Relaxed structures from a DFT study of a neutral Ge atom on Si's site in clean Si(001)-2×1, strained by −3.0% in its plane

They can include metastable forms and reference structures, such as a clean host or a free molecule. Learned potentials proposed many of the starting structures, and made any amorphous part.

A slab (GeH32Si223), relaxed in r2SCAN+rVV10 with the first 64 atoms held:
256
Lattice="14.9135 0 0 0 14.9135 0 0 0 32.5" pbc="T T F"
H 1.111 1.864 6
H 2.618 1.864 6
H 4.839 1.864 6
H 6.346 1.864 6
H 8.568 1.864 6
H 10.074 1.864 6
H 12.296 1.864 6
H 13.803 1.864 6
H 1.111 5.593 6
H 2.618 5.593 6
H 4.839 5.593 6
H 6.346 5.593 6
H 8.568 5.593 6
H 10.074 5.593 6
H 12.296 5.593 6
H 13.803 5.593 6
H 1.111 9.321 6
H 2.618 9.321 6
H 4.839 9.321 6
H 6.346 9.321 6
H 8.568 9.321 6
H 10.074 9.321 6
H 12.296 9.321 6
H 13.803 9.321 6
H 1.111 13.049 6
H 2.618 13.049 6
H 4.839 13.049 6
H 6.346 13.049 6
H 8.568 13.049 6
H 10.074 13.049 6
H 12.296 13.049 6
H 13.803 13.049 6
Si 0 1.864 6.993
Si 3.728 1.864 6.993
Si 7.457 1.864 6.993
Si 11.185 1.864 6.993
Si 0 5.593 6.993
Si 3.728 5.593 6.993
Si 7.457 5.593 6.993
Si 11.185 5.593 6.993
Si 0 9.321 6.993
Si 3.728 9.321 6.993
Si 7.457 9.321 6.993
Si 11.185 9.321 6.993
Si 0 13.049 6.993
Si 3.728 13.049 6.993
Si 7.457 13.049 6.993
Si 11.185 13.049 6.993
Si 0 0 8.38
Si 3.728 0 8.38
Si 7.457 0 8.38
Si 11.185 0 8.38
Si 0 3.728 8.38
Si 3.728 3.728 8.38
Si 7.457 3.728 8.38
Si 11.185 3.728 8.38
Si 0 7.457 8.38
Si 3.728 7.457 8.38
Si 7.457 7.457 8.38
Si 11.185 7.457 8.38
Si 0 11.185 8.38
Si 3.728 11.185 8.38
Si 7.457 11.185 8.38
Si 11.185 11.185 8.38
Si 1.864 0 9.765
Si 5.592 0 9.772
Si 9.321 0 9.765
Si 13.049 0 9.772
Si 1.864 3.729 9.765
Si 5.591 3.726 9.77
Si 9.323 3.726 9.762
Si 13.049 3.729 9.772
Si 1.864 7.457 9.765
Si 5.593 7.457 9.772
Si 9.321 7.457 9.765
Si 13.049 7.457 9.772
Si 1.864 11.185 9.765
Si 5.591 11.188 9.77
Si 9.323 11.188 9.762
Si 13.049 11.185 9.772
Si 9.325 5.589 11.146
Si 9.325 9.324 11.146
Si 1.864 1.864 11.15
Si 5.592 1.864 11.164
Si 9.321 1.864 11.151
Si 13.049 1.864 11.164
Si 1.864 5.593 11.151
Si 5.589 5.589 11.159
Si 13.049 5.593 11.165
Si 1.864 9.321 11.151
Si 5.589 9.324 11.16
Si 13.049 9.321 11.165
Si 1.864 13.049 11.15
Si 5.592 13.05 11.164
Si 9.321 13.05 11.151
Si 13.049 13.049 11.164
Si 0.008 1.864 12.547
Si 3.72 1.864 12.547
Si 7.465 1.86 12.547
Si 11.177 1.864 12.547
Si 0.008 5.592 12.547
Si 3.721 5.592 12.548
Si 7.465 5.567 12.529
Si 11.177 5.593 12.548
Si 0.008 9.32 12.547
Si 3.72 9.322 12.548
Si 7.465 9.346 12.529
Si 11.177 9.322 12.548
Si 0.008 13.049 12.547
Si 3.72 13.05 12.547
Si 11.178 13.05 12.547
Si 7.465 13.053 12.547
Si 0.018 0 13.937
Si 3.719 0.001 13.936
Si 7.475 0 13.938
Si 11.176 0 13.936
Si 0.009 3.728 13.936
Si 3.71 3.728 13.937
Si 7.466 3.722 13.936
Si 11.168 3.728 13.937
Si 0.019 7.456 13.937
Si 3.713 7.457 13.937
Ge 7.476 7.456 13.939
Si 11.183 7.457 13.938
Si 0.009 11.185 13.936
Si 3.71 11.186 13.937
Si 7.466 11.191 13.936
Si 11.168 11.186 13.937
Si 5.597 0 15.3
Si 13.054 0 15.3
Si 5.587 3.729 15.299
Si 13.045 3.728 15.3
Si 5.571 7.457 15.321
Si 13.058 7.457 15.302
Si 5.587 11.185 15.299
Si 13.045 11.185 15.3
Si 1.87 0 15.353
Si 9.327 0 15.353
Si 1.858 3.728 15.353
Si 9.316 3.729 15.352
Si 1.867 7.457 15.354
Si 9.354 7.457 15.374
Si 1.858 11.185 15.353
Si 9.316 11.185 15.352
Si 5.592 1.865 16.68
Si 13.049 1.864 16.68
Si 5.588 5.588 16.686
Si 13.05 5.592 16.68
Si 5.588 9.325 16.687
Si 13.05 9.321 16.681
Si 5.592 13.049 16.68
Si 13.05 13.049 16.68
Si 1.864 1.864 16.753
Si 9.321 1.865 16.753
Si 1.864 5.592 16.754
Si 9.326 5.588 16.76
Si 1.864 9.322 16.754
Si 9.326 9.325 16.76
Si 1.864 13.049 16.753
Si 9.321 13.049 16.752
Si 3.765 1.867 18.106
Si 7.42 1.863 18.106
Si 11.222 1.866 18.107
Si 14.877 1.862 18.107
Si 3.762 5.587 18.112
Si 7.42 5.595 18.107
Si 11.226 5.586 18.111
Si 14.877 5.595 18.107
Si 3.762 9.326 18.112
Si 7.42 9.319 18.107
Si 11.225 9.326 18.112
Si 14.877 9.32 18.107
Si 3.765 13.047 18.106
Si 11.223 13.046 18.106
Si 7.42 13.052 18.105
Si 14.877 13.052 18.106
Si 3.762 0 19.492
Si 7.375 0 19.5
Si 11.22 -0.001 19.491
Si 14.832 0 19.5
Si 3.808 3.726 19.504
Si 7.423 3.729 19.492
Si 11.269 3.725 19.504
Si 14.879 3.728 19.493
Si 3.762 7.457 19.493
Si 7.375 7.457 19.501
Si 11.22 7.456 19.493
Si 14.832 7.457 19.5
Si 3.808 11.188 19.504
Si 7.423 11.186 19.492
Si 11.269 11.187 19.504
Si 14.879 11.187 19.493
Si 1.841 0.001 20.774
Si 1.885 3.729 20.777
Si 9.344 3.728 20.774
Si 1.841 7.458 20.775
Si 9.298 7.454 20.774
Si 1.885 11.189 20.777
Si 9.344 11.185 20.774
Si 9.298 14.911 20.772
Si 5.559 0 20.991
Si 13.016 -0.001 20.992
Si 5.627 3.729 20.992
Si 13.085 3.727 20.995
Si 5.559 7.457 20.992
Si 13.016 7.456 20.993
Si 5.627 11.186 20.992
Si 13.085 11.187 20.995
Si 1.862 1.864 22.144
Si 9.321 1.862 22.141
Si 1.864 5.594 22.144
Si 9.321 5.591 22.145
Si 1.863 9.323 22.143
Si 9.321 9.319 22.141
Si 9.32 13.048 22.144
Si 1.863 13.052 22.146
Si 5.593 1.864 22.417
Si 13.05 1.863 22.419
Si 5.593 5.593 22.418
Si 13.05 5.592 22.419
Si 5.593 9.322 22.417
Si 13.05 9.321 22.418
Si 5.593 13.05 22.418
Si 13.051 13.05 22.42
Si 0.093 1.744 23.708
Si 7.551 1.747 23.703
Si 3.635 1.982 23.704
Si 11.091 1.982 23.703
Si 3.636 5.473 23.706
Si 11.092 5.473 23.707
Si 0.093 5.711 23.707
Si 7.549 5.714 23.708
Si 0.094 9.202 23.706
Si 7.551 9.204 23.703
Si 3.635 9.439 23.704
Si 11.091 9.439 23.704
Si 3.636 12.93 23.707
Si 11.092 12.93 23.706
Si 0.094 13.169 23.709
Si 7.549 13.171 23.707
Si 2.736 -0.001 24.452
Si 10.19 0 24.45
Si 0.993 3.727 24.453
Si 8.449 3.731 24.451
Si 2.736 7.456 24.452
Si 10.192 7.456 24.452
Si 0.993 11.185 24.453
Si 8.449 11.188 24.451
Si 0.536 0 25.247
Si 7.991 0.004 25.243
Si 3.194 3.727 25.242
Si 10.649 3.727 25.241
Si 0.536 7.457 25.243
Si 7.991 7.461 25.243
Si 3.194 11.183 25.242
Si 10.65 11.184 25.241
